Relaxed structures from a DFT study of interstitial Hf near the interface of monoclinic HfO2(001) on amorphous SiO2

They can include metastable forms and reference structures, such as a clean host or a free molecule. Learned potentials proposed many of the starting structures, and made any amorphous part.

A periodic cell (Hf51O178Si39, charge -1, net moment 1 μB), relaxed in r2SCAN:
268
Lattice="11.4649 0 0 0.1224 11.5557 0 0 0 26.6217" pbc="T T T"
O 0.562 4.082 0.022
O 10.434 1.888 0.104
O 2.871 8.662 0.103
O 7.978 8.787 0.148
O 1.169 6.73 0.238
O 6.129 4.069 0.315
O 7.478 0.342 0.428
O 9.651 5.267 0.537
O 0.577 9.286 0.545
O 3.612 11.234 0.533
O 2.764 2.341 0.598
Hf 5.699 11.427 0.558
O 5.499 6.982 0.712
Hf 3.585 6.802 0.911
Hf 10.016 8.993 1.006
Hf 0.831 2.176 1.152
Hf 7.722 4.467 1.246
Hf 9.111 0.783 1.367
Hf 4.595 3.155 1.354
Hf 0.13 5.535 1.581
Hf 2.406 10.057 1.625
Hf 6.792 8.008 1.71
O 1.148 0.26 1.787
O 8.292 2.675 1.827
O 3.586 4.94 1.752
O 5.825 9.743 1.898
O 10.614 7.322 2.015
O 5.403 1.405 2.28
O 10.099 10.672 2.409
O 0.903 3.727 2.525
O 7.735 6.152 2.469
O 3.274 8.277 2.582
O 10.793 1.716 2.741
O 8.598 8.648 2.745
O 6.296 4.013 2.842
O 1.597 6.235 2.883
O 3.736 10.859 3.034
O 8.061 0.509 3.22
O 10.304 5.078 3.233
O 3.553 2.859 3.263
O 1.192 9.694 3.333
O 5.861 7.543 3.494
Hf 7.125 2.274 3.661
Hf 2.596 4.609 3.702
Hf 9.478 6.936 3.711
Hf 0.313 11.546 3.651
Hf 4.833 9.33 3.795
Hf 3.947 1.035 4.037
Hf 10.848 3.314 4.124
Hf 1.75 7.903 4.147
Hf 8.651 10.295 4.09
Hf 6.305 5.658 4.171
O 1.903 0.809 4.422
O 8.832 2.99 4.514
O 4.304 5.378 4.494
O 6.652 9.989 4.494
O 11.203 7.524 4.592
O 5.844 1.3 5.019
O 1.288 3.618 5.101
O 8.207 5.899 5.126
O 10.524 10.529 5.061
O 3.632 8.229 5.186
O 11.124 1.451 5.355
O 6.584 3.765 5.404
O 2.053 6.054 5.447
O 8.929 8.363 5.391
O 4.4 10.696 5.447
O 3.58 2.021 5.926
O 8.27 11.323 5.911
O 10.483 4.359 5.96
O 1.352 8.935 5.962
O 5.948 6.583 6.067
Hf 1.573 1.723 6.289
Hf 8.471 4.031 6.342
Hf 10.834 8.601 6.348
Hf 6.283 10.938 6.325
Hf 3.92 6.34 6.387
Hf 9.894 0.398 6.712
Hf 5.306 2.728 6.711
Hf 0.751 5.041 6.782
Hf 7.693 7.323 6.792
Hf 3.101 9.632 6.762
O 6.723 9.11 7.134
O 2.124 11.427 7.054
O 8.97 2.222 7.152
O 4.359 4.513 7.152
O 11.303 6.835 7.252
O 6.204 1.038 7.668
O 1.643 3.343 7.72
O 10.872 10.263 7.663
O 8.57 5.633 7.782
O 4.003 7.939 7.792
O 0.092 1.277 7.965
O 7.01 3.609 8.007
O 9.346 8.178 8.049
O 4.784 10.498 7.987
O 2.441 5.905 8.063
O 8.804 0.058 8.527
O 2.005 9.287 8.539
O 4.271 2.413 8.554
O 11.14 4.689 8.636
O 6.662 7.015 8.703
Hf 7.908 1.859 8.908
Hf 1.084 11.1 8.885
Hf 3.319 4.194 8.979
Hf 5.668 8.792 8.966
Hf 10.231 6.502 9.075
Hf 4.704 0.585 9.298
Hf 0.16 2.879 9.375
Hf 7.098 5.186 9.434
Hf 9.38 9.815 9.365
Hf 2.498 7.539 9.462
O 2.706 0.235 9.687
O 7.396 9.517 9.752
O 9.635 2.419 9.883
O 5.09 4.876 9.872
O 0.53 7.088 9.938
O 11.261 10.109 10.223
O 6.591 0.821 10.269
O 2.023 3.157 10.313
O 8.958 5.376 10.423
O 4.428 7.715 10.413
O 7.331 3.278 10.545
O 5.144 10.213 10.548
O 0.459 0.975 10.558
O 2.826 5.587 10.656
O 9.688 7.912 10.736
O 4.319 1.609 11.09
O 2.117 8.837 11.129
O 8.974 10.945 11.155
O 11.256 3.857 11.269
Hf 2.315 1.194 11.537
O 6.711 6.1 11.531
Hf 9.217 3.613 11.593
Hf 4.71 5.908 11.64
Hf 7.066 10.442 11.622
Hf 0.121 8.249 11.716
Hf 6.135 2.18 11.804
Hf 10.756 11.521 11.845
Hf 3.855 9.458 11.923
Hf 1.563 4.573 12.034
Hf 8.416 7.006 12.358
O 7.535 8.739 12.388
O 3.046 11.144 12.384
O 5.011 3.838 12.508
O 1.468 6.889 12.604
O 11.021 9.828 12.739
O 9.649 1.644 12.811
O 7.217 0.659 12.899
O 2.541 2.876 12.854
O 4.024 7.707 13.026
O 7.613 3.066 13.056
O 9.368 4.915 13.1
O 5.479 10.489 13.118
O 0.71 0.663 13.153
O 10.485 7.061 13.161
O 3.291 5.387 13.29
O 4.78 1.577 13.628
Si 3.997 3.079 13.553
Si 2.728 6.883 13.61
Si 8.259 1.702 13.656
O 0.493 4.771 13.663
Si 10.604 5.579 13.925
Si 5.051 0.034 14.264
O 8.061 6.888 14.344
O 1.635 9.841 14.283
Si 0.869 11.307 14.477
O 3.862 3.49 15.068
O 2.333 7.417 15.095
O 3.964 10.998 15.122
O 10.831 11.049 15.084
O 8.22 1.691 15.283
O 6.154 0.265 15.414
O 8.992 9.109 15.424
O 10.434 5.42 15.527
Si 1.63 8.81 15.548
O 1.572 0.446 15.713
Si 8.235 7.683 15.714
O 11.538 8.634 15.92
Si 10.357 9.76 15.959
Si 6.903 1.419 16.242
Si 2.929 11.139 16.335
O 6.015 2.782 16.414
O 6.791 7.954 16.364
Si 4.614 3.616 16.477
O 4.776 5.206 16.712
O 2.424 9.627 16.721
O 9.035 6.94 16.95
Si 10.264 5.897 17.053
O 3.57 3.022 17.546
O 10.156 10.237 17.473
O 3.461 0.358 17.583
O 0.15 6.617 17.584
O 4.598 7.772 17.597
O 7.217 0.844 17.72
Si 6.102 8.395 17.738
Si 4.231 6.211 17.87
O 6.304 9.984 17.857
O 2.65 6.075 18.074
O 10.03 4.692 18.152
Si 3.124 1.731 18.394
O 1.54 1.728 18.682
Si 7.033 11.14 18.728
Si 1.226 6.368 18.756
Si 10.052 10.552 19.038
O 6.687 7.767 19.126
O 5.027 5.72 19.187
O 10.786 0.328 19.336
O 8.468 10.718 19.374
Si 10.754 4.354 19.594
O 0.737 5.084 19.608
O 4.018 1.792 19.72
O 1.307 7.66 19.704
Si 0.385 1.448 19.787
O 10.977 2.793 19.895
O 10.723 9.352 19.902
O 5.97 11.453 19.897
Si 6.194 6.492 19.991
O 7.461 5.535 20.221
O 1.779 10.104 20.445
Si 0.692 8.896 20.519
Si 4.817 0.819 20.733
O 9.878 4.899 20.836
O 1.142 0.995 21.163
Si 8.394 4.999 21.427
O 5.522 6.875 21.422
O 3.756 11.542 21.49
O 5.796 1.712 21.642
Si 2.161 11.237 21.557
O 7.82 3.545 21.898
O 5.302 4.26 21.895
O 0.498 8.504 22.081
Si 6.323 3.065 22.32
Si 5.068 5.751 22.5
O 8.369 6.079 22.644
O 3.567 5.886 23.024
O 1.676 10.644 23.008
Si 0.71 9.37 23.435
O 6.027 5.873 23.795
O 6.305 2.815 23.927
Si 7.488 6.488 23.946
O 3.753 1.852 24.008
O 10.751 9.892 23.962
O 7.355 8.066 24.189
O 1.75 4.667 24.324
O 9.956 0.77 24.351
O 11.168 3.034 24.385
Si 4.944 10.688 24.449
Si 3.219 5.295 24.51
O 1.294 8.439 24.616
O 8.247 10.386 24.561
Si 4.919 2.701 24.746
O 10.779 5.549 24.761
Si 9.766 10.812 24.837
O 4.254 4.143 24.975
Si 0.364 4.362 25.041
Si 10.994 1.658 25.187
O 8.187 5.888 25.278
Si 7.388 9.234 25.292
Hf 3.057 0.886 25.611
O 0.999 1.066 25.569
O 3.372 6.405 25.617
O 5.913 9.785 25.72
Si 9.71 6.178 25.789
O 10.113 7.705 26.01
O 4.991 1.918 26.216
Si 1.378 8.209 26.214
O 9.981 10.764 26.446

A periodic cell (Hf51O178Si39, charge -2), relaxed in r2SCAN:
268
Lattice="11.4649 0 0 0.1224 11.5557 0 0 0 26.6217" pbc="T T T"
O 7.918 8.85 0.02
O 10.535 1.771 0.057
O 1.285 6.746 0.192
O 3.801 11.351 0.301
O 5.832 4.404 0.399
O 5.487 7.127 0.482
O 0.655 9.345 0.46
O 9.654 5.301 0.571
O 2.889 2.49 0.729
Hf 3.618 6.685 0.691
Hf 5.903 11.546 0.866
Hf 7.648 4.41 1.006
Hf 10.021 9.074 0.98
Hf 0.883 2.211 1.113
Hf 9.084 0.837 1.386
Hf 4.636 3.263 1.505
Hf 2.574 10.163 1.458
Hf 0.155 5.577 1.556
Hf 6.79 7.997 1.597
O 7.717 11.091 1.6
O 1.27 0.32 1.721
O 8.178 2.655 1.834
O 5.636 9.626 1.774
O 3.608 5.038 1.889
O 10.672 7.385 1.959
O 5.508 1.411 2.415
O 7.725 6.166 2.359
O 10.226 10.728 2.35
O 0.954 3.778 2.492
O 3.252 8.333 2.492
O 8.628 8.675 2.643
O 10.848 1.78 2.652
O 6.301 4.023 2.835
O 1.564 6.276 2.896
O 3.801 10.955 2.929
O 10.372 5.145 3.219
O 1.28 9.778 3.232
O 3.617 2.913 3.376
O 5.867 7.556 3.411
O 8.44 0.785 3.532
Hf 0.217 0.005 3.576
Hf 9.481 6.979 3.629
Hf 7.178 2.352 3.738
Hf 2.602 4.685 3.729
Hf 4.805 9.32 3.698
Hf 8.614 10.391 3.933
Hf 1.751 7.985 4.046
Hf 3.963 1.054 4.083
Hf 10.886 3.361 4.086
Hf 6.337 5.691 4.097
O 1.924 0.844 4.408
O 6.621 10.097 4.358
O 8.876 3.202 4.466
O 4.34 5.412 4.504
O 11.2 7.599 4.524
O 10.533 10.55 4.987
O 5.873 1.327 5.073
O 1.303 3.64 5.102
O 8.219 5.94 5.073
O 3.628 8.247 5.127
O 11.121 1.488 5.303
O 8.916 8.391 5.323
O 6.61 3.785 5.398
O 2.073 6.076 5.434
O 4.377 10.712 5.385
O 1.352 8.987 5.897
O 8.271 11.22 5.921
O 3.591 2.011 5.984
O 10.521 4.391 5.962
O 5.97 6.625 6.019
Hf 1.563 1.754 6.264
Hf 8.509 4.092 6.315
Hf 3.949 6.369 6.347
Hf 10.824 8.652 6.265
Hf 6.281 10.967 6.266
Hf 9.88 0.409 6.623
Hf 5.325 2.757 6.715
Hf 7.708 7.367 6.729
Hf 3.093 9.656 6.707
Hf 0.774 5.087 6.767
O 2.112 11.447 7.024
O 8.927 2.226 7.069
O 4.373 4.546 7.15
O 6.692 9.123 7.075
O 11.302 6.879 7.211
O 10.877 10.303 7.611
O 6.215 1.051 7.663
O 1.659 3.375 7.721
O 8.583 5.685 7.749
O 4.003 7.977 7.753
O 0.089 1.319 7.929
O 4.78 10.532 7.944
O 7.027 3.649 7.997
O 9.342 8.223 8.014
O 2.45 5.937 8.055
O 8.829 0.098 8.498
O 2.003 9.313 8.505
O 4.311 2.456 8.577
O 11.153 4.728 8.628
O 6.659 7.04 8.674
Hf 1.077 11.129 8.837
Hf 7.913 1.881 8.866
Hf 5.666 8.815 8.912
Hf 3.323 4.223 8.964
Hf 10.23 6.538 9.031
Hf 4.711 0.601 9.269
Hf 0.169 2.908 9.347
Hf 9.382 9.858 9.313
Hf 7.104 5.219 9.403
Hf 2.493 7.57 9.423
O 2.703 0.269 9.654
O 7.397 9.543 9.714
O 9.638 2.466 9.837
O 5.099 4.912 9.866
O 0.528 7.121 9.905
O 6.6 0.841 10.246
O 11.255 10.128 10.184
O 2.028 3.174 10.313
O 8.957 5.385 10.387
O 4.423 7.739 10.387
O 0.456 0.998 10.538
O 7.329 3.3 10.53
O 5.142 10.233 10.511
O 2.825 5.599 10.647
O 9.686 7.906 10.738
O 4.325 1.602 11.09
O 2.104 8.845 11.11
O 8.976 10.96 11.128
O 11.256 3.877 11.258
Hf 2.319 1.209 11.51
O 6.715 6.137 11.542
Hf 9.214 3.639 11.557
Hf 4.713 5.932 11.618
Hf 7.065 10.459 11.582
Hf 0.115 8.246 11.693
Hf 6.14 2.197 11.777
Hf 10.763 11.524 11.816
Hf 3.848 9.468 11.881
Hf 1.564 4.581 12.025
Hf 8.416 7.037 12.374
O 7.544 8.773 12.386
O 3.021 11.145 12.355
O 5.014 3.852 12.495
O 1.458 6.883 12.578
O 11.027 9.832 12.709
O 9.65 1.643 12.779
O 7.211 0.659 12.87
O 2.549 2.882 12.858
O 7.619 3.065 13.046
O 4.003 7.731 13.01
O 9.351 4.94 13.077
O 5.452 10.492 13.088
O 0.7 0.669 13.158
O 10.484 7.074 13.198
O 3.292 5.401 13.284
Si 4.009 3.091 13.546
O 4.798 1.59 13.626
Si 8.262 1.692 13.624
Si 2.715 6.893 13.589
O 0.484 4.779 13.662
Si 10.588 5.572 13.93
Si 5.038 0.035 14.236
O 1.613 9.842 14.287
O 8.06 6.929 14.379
Si 0.845 11.307 14.476
O 3.905 3.506 15.067
O 2.303 7.414 15.076
O 10.797 11.039 15.057
O 3.931 11.067 15.11
O 8.226 1.638 15.254
O 6.165 0.191 15.38
O 10.379 5.335 15.53
Si 1.619 8.809 15.547
O 8.958 9.124 15.532
O 1.524 0.42 15.75
Si 8.245 7.666 15.78
O 11.532 8.658 15.969
Si 10.348 9.784 15.99
Si 6.921 1.331 16.216
Si 2.913 11.138 16.344
O 6.035 2.692 16.415
Si 4.654 3.556 16.483
O 6.816 7.839 16.505
O 2.458 9.604 16.705
O 4.85 5.131 16.783
O 9.104 6.93 16.98
Si 10.283 5.833 17.061
O 3.605 2.955 17.544
O 0.226 6.498 17.51
O 10.198 10.339 17.485
O 3.442 0.315 17.624
O 7.237 0.718 17.679
O 4.623 7.648 17.747
Si 6.14 8.24 17.901
Si 4.255 6.078 17.964
O 6.354 9.829 18.033
O 2.671 5.917 18.118
O 10.022 4.697 18.235
Si 3.164 1.699 18.442
Si 1.247 6.322 18.741
O 1.585 1.744 18.758
Si 7.074 11.079 18.767
Si 10.097 10.581 19.061
O 4.996 5.537 19.293
O 6.689 7.551 19.282
O 10.817 0.351 19.412
O 8.517 10.715 19.424
O 1.371 7.697 19.561
Si 10.723 4.38 19.701
O 0.678 5.165 19.714
O 4.081 1.781 19.761
Si 0.422 1.47 19.858
O 10.763 9.34 19.867
O 6.031 11.476 19.922
O 11.023 2.82 19.968
Si 6.166 6.265 20.136
O 7.396 5.267 20.371
Si 0.743 8.876 20.447
O 1.799 10.112 20.395
Si 4.863 0.798 20.788
O 9.832 4.862 20.961
O 1.189 0.986 21.22
O 3.784 11.476 21.47
Si 8.351 4.809 21.603
O 5.489 6.61 21.569
Si 2.185 11.195 21.552
O 5.796 1.568 21.835
O 0.571 8.414 21.99
O 7.955 3.297 22.065
O 5.554 4.042 22.344
Si 6.508 2.77 22.663
Si 5.083 5.532 22.726
O 8.183 5.895 22.819
O 3.532 5.48 23.045
O 1.701 10.544 22.97
Si 0.742 9.257 23.367
O 10.768 9.73 23.891
O 5.863 5.955 24.072
Si 7.353 6.515 24.085
O 7.296 8.129 24.121
O 10.289 0.644 24.25
O 6.689 2.278 24.169
O 1.425 4.868 24.164
O 4.1 0.152 24.278
Si 4.66 10.154 24.308
O 11.043 3.036 24.357
Si 3.007 4.757 24.421
O 8.334 10.428 24.393
O 3.438 3.201 24.551
O 1.333 8.344 24.552
O 10.507 5.53 24.726
Si 9.87 10.761 24.744
Si 0.159 4.404 24.992
Si 11.145 1.652 25.157
Si 7.405 9.358 25.177
O 8.035 6.045 25.487
O 5.986 10.165 25.456
O 1.248 1.359 25.561
Hf 3.373 1.489 25.578
O 3.469 5.625 25.686
Si 7.034 2.188 25.826
Si 9.621 6.239 25.858
O 10.123 7.74 26.017
Si 1.419 8.231 26.168
O 5.338 1.885 26.426
O 9.94 10.751 26.358
O 0.509 4.126 26.578
O 2.971 8.62 26.553

A periodic cell (Hf51O178Si39, charge -2), relaxed in r2SCAN:
268
Lattice="11.4649 0 0 0.1224 11.5557 0 0 0 26.6217" pbc="T T T"
O 10.41 1.901 0.038
O 2.959 8.605 0
O 8.043 8.798 0.14
O 1.268 6.723 0.205
O 6.027 4.166 0.282
O 3.517 11.371 0.38
O 7.455 0.27 0.471
O 0.635 9.287 0.472
Hf 5.615 11.391 0.457
O 9.635 5.285 0.638
O 5.547 7.031 0.613
O 2.803 2.395 0.734
Hf 3.638 6.71 0.742
Hf 10.055 9.017 0.988
Hf 0.83 2.193 1.108
Hf 7.65 4.514 1.19
Hf 9.086 0.812 1.323
Hf 4.626 3.169 1.354
Hf 2.458 10.125 1.504
Hf 0.153 5.556 1.551
O 1.124 0.278 1.744
Hf 6.801 8.03 1.675
O 8.234 2.699 1.752
O 3.63 4.981 1.817
O 5.792 9.734 1.849
O 10.658 7.359 1.999
O 5.428 1.449 2.323
O 10.097 10.698 2.369
O 0.916 3.76 2.482
O 7.73 6.176 2.453
O 3.272 8.327 2.538
O 10.799 1.757 2.695
O 8.616 8.667 2.722
O 6.295 4.051 2.815
O 1.582 6.259 2.881
O 3.756 10.916 2.947
O 8.097 0.554 3.219
O 10.345 5.121 3.244
O 3.587 2.903 3.31
O 1.206 9.733 3.262
O 5.857 7.564 3.455
Hf 0.202 0.005 3.597
Hf 7.11 2.293 3.619
Hf 2.614 4.648 3.684
Hf 9.495 6.958 3.682
Hf 4.808 9.346 3.727
Hf 3.964 1.063 4.008
Hf 10.858 3.338 4.087
Hf 6.31 5.692 4.146
Hf 1.764 7.951 4.072
Hf 8.653 10.318 4.054
O 1.908 0.832 4.391
O 6.647 10.014 4.45
O 8.835 3.035 4.469
O 4.317 5.41 4.502
O 11.209 7.569 4.563
O 5.857 1.315 5.019
O 10.526 10.55 5.025
O 1.289 3.634 5.083
O 8.213 5.925 5.105
O 3.632 8.246 5.154
O 11.122 1.471 5.325
O 6.582 3.785 5.378
O 2.058 6.073 5.435
O 8.935 8.384 5.378
O 4.387 10.713 5.398
O 3.586 2.023 5.93
O 10.488 4.371 5.948
O 1.358 8.976 5.917
O 8.271 11.326 5.894
O 5.957 6.619 6.048
Hf 1.575 1.744 6.251
Hf 8.478 4.049 6.298
Hf 10.849 8.623 6.313
Hf 6.278 10.96 6.276
Hf 3.923 6.364 6.36
Hf 9.898 0.415 6.67
Hf 5.311 2.748 6.688
Hf 3.101 9.653 6.723
Hf 0.758 5.059 6.751
Hf 7.702 7.347 6.766
O 2.12 11.445 7.031
O 8.961 2.233 7.118
O 4.365 4.536 7.142
O 6.73 9.136 7.117
O 11.303 6.854 7.227
O 10.874 10.287 7.634
O 6.208 1.056 7.65
O 1.651 3.363 7.706
O 8.572 5.655 7.757
O 4.004 7.967 7.771
O 0.091 1.301 7.943
O 7.016 3.631 7.985
O 2.444 5.928 8.05
O 9.351 8.197 8.046
O 4.784 10.523 7.954
O 8.808 0.076 8.507
O 2.001 9.303 8.512
O 4.287 2.44 8.551
O 11.148 4.708 8.62
O 6.662 7.034 8.688
Hf 7.909 1.876 8.876
Hf 5.671 8.812 8.933
Hf 1.084 11.118 8.853
Hf 3.322 4.215 8.957
Hf 10.232 6.515 9.051
Hf 4.708 0.602 9.269
Hf 9.379 9.842 9.337
Hf 0.164 2.897 9.35
Hf 7.108 5.202 9.4
Hf 2.496 7.559 9.434
O 2.707 0.255 9.665
O 7.399 9.52 9.749
O 9.637 2.441 9.86
O 5.1 4.903 9.861
O 0.528 7.11 9.916
O 6.594 0.835 10.247
O 11.255 10.123 10.196
O 2.025 3.171 10.303
O 8.958 5.372 10.388
O 4.426 7.734 10.397
O 0.461 0.991 10.543
O 7.328 3.294 10.524
O 5.144 10.23 10.523
O 2.829 5.598 10.639
O 9.687 7.899 10.757
O 4.322 1.614 11.079
O 2.108 8.847 11.112
O 8.973 10.959 11.14
O 11.257 3.878 11.254
Hf 2.319 1.21 11.515
Hf 9.217 3.637 11.565
Hf 4.72 5.929 11.617
O 6.722 6.135 11.552
Hf 7.065 10.455 11.603
Hf 0.116 8.246 11.703
Hf 6.137 2.195 11.778
Hf 10.761 11.528 11.822
Hf 3.847 9.472 11.893
Hf 1.565 4.585 12.017
Hf 8.42 7.039 12.397
O 7.549 8.775 12.417
O 3.029 11.152 12.363
O 5.017 3.854 12.486
O 1.467 6.882 12.573
O 11.024 9.834 12.713
O 9.652 1.652 12.784
O 2.549 2.89 12.849
O 7.214 0.669 12.873
O 7.618 3.074 13.037
O 4.009 7.736 13.018
O 9.363 4.939 13.086
O 5.457 10.502 13.1
O 0.701 0.67 13.153
O 10.498 7.074 13.2
O 3.3 5.404 13.275
Si 4.008 3.102 13.54
O 4.79 1.598 13.618
Si 8.262 1.706 13.626
Si 2.721 6.894 13.59
O 0.495 4.777 13.656
Si 10.603 5.574 13.935
Si 5.037 0.049 14.244
O 1.613 9.842 14.281
O 8.099 6.935 14.402
Si 0.841 11.307 14.471
O 10.792 11.043 15.049
O 3.903 3.526 15.056
O 2.3 7.416 15.074
O 3.932 11.068 15.111
O 8.227 1.671 15.252
O 6.159 0.233 15.385
O 10.418 5.349 15.538
Si 1.615 8.812 15.545
O 8.95 9.144 15.577
O 1.519 0.425 15.738
Si 8.275 7.664 15.81
O 11.527 8.663 15.958
Si 10.354 9.8 16.005
Si 6.92 1.378 16.215
Si 2.906 11.146 16.34
O 6.032 2.736 16.405
Si 4.645 3.591 16.475
O 6.846 7.769 16.538
O 2.449 9.613 16.701
O 4.842 5.165 16.765
O 9.159 6.946 16.998
Si 10.339 5.851 17.068
O 3.586 2.985 17.522
O 0.277 6.527 17.513
O 10.256 10.372 17.496
O 3.427 0.338 17.61
O 7.251 0.784 17.68
O 4.629 7.71 17.7
Si 4.292 6.137 17.946
Si 6.143 8.302 17.877
O 6.418 9.885 17.873
O 2.715 5.979 18.142
O 10.087 4.71 18.234
Si 3.158 1.725 18.425
Si 7.084 11.098 18.714
O 1.583 1.776 18.762
Si 1.289 6.369 18.757
Si 10.111 10.625 19.07
O 5.076 5.622 19.259
O 6.617 7.737 19.337
O 10.809 0.408 19.432
O 8.521 10.741 19.39
O 1.37 7.74 19.588
O 4.109 1.798 19.714
Si 10.784 4.424 19.708
O 0.748 5.185 19.711
O 5.975 11.392 19.835
Si 0.434 1.509 19.88
O 10.779 9.398 19.895
O 11.05 2.868 20.02
Si 6.157 6.411 20.166
O 7.469 5.517 20.381
O 1.829 10.157 20.409
Si 0.762 8.933 20.471
Si 4.904 0.801 20.72
O 9.902 4.991 20.937
O 1.21 1.02 21.232
O 3.824 11.535 21.454
O 5.982 1.617 21.581
Si 8.416 4.936 21.558
O 5.41 6.67 21.586
Si 2.235 11.245 21.557
O 8.01 3.396 21.882
O 0.598 8.494 22.022
O 5.551 4.095 22.099
Si 6.557 2.871 22.414
Si 5.042 5.508 22.68
O 8.236 5.881 22.873
O 1.774 10.61 22.993
O 3.51 5.369 23.059
Si 0.801 9.336 23.396
O 4.278 1.579 23.823
O 10.845 9.855 23.927
O 6.731 2.477 23.978
O 5.871 5.834 24.028
Si 7.349 6.409 24.133
O 1.316 5.246 24.226
O 7.353 8.011 24.214
O 10.064 0.731 24.29
O 11.219 3.026 24.288
Si 5.086 10.767 24.37
Si 2.878 4.896 24.501
O 8.354 10.315 24.502
Si 5.698 1.349 24.624
O 1.368 8.387 24.565
O 10.344 5.367 24.746
Si 9.859 10.782 24.794
O 2.909 3.362 24.907
Si 0.172 4.434 24.975
Si 11.034 1.683 25.145
Si 7.456 9.222 25.274
Hf 3.123 1.398 25.479
O 1.053 1.176 25.597
O 3.519 5.834 25.643
O 7.979 5.943 25.57
O 5.996 9.794 25.684
Si 9.578 6.17 25.889
O 10.142 7.654 26.015
O 5.137 1.852 26.236
Si 1.436 8.199 26.17
O 10.034 10.765 26.404
O 0.486 4.129 26.569
